Relaxed surfaces of ZnZrW4 (P4/nmm)

Miller indices refer to the conventional cell with roughly a = 3.2 Å, c = 19.6 Å. A slab's termination, or an adsorbate's site, needn't be the most stable one. Unless it was free, the lattice is the bulk crystal's, which may come from another functional.

A (001) slab (8 W, 2 Zn and 2 Zr atoms), relaxed in r2SCAN:
12
Lattice="3.1694 0 0 0 3.1694 0 0 0 33.7938" pbc="T T F"
Zn 2.377 2.377 7.689
Zr 0.792 0.792 9.54
W 2.377 2.377 11.399
W 0.792 0.792 12.917
W 2.377 2.377 14.545
W 0.792 0.792 16.093
W 2.377 2.377 17.701
W 0.792 0.792 19.249
W 2.377 2.377 20.877
W 0.792 0.792 22.395
Zr 2.377 2.377 24.254
Zn 0.792 0.792 26.105
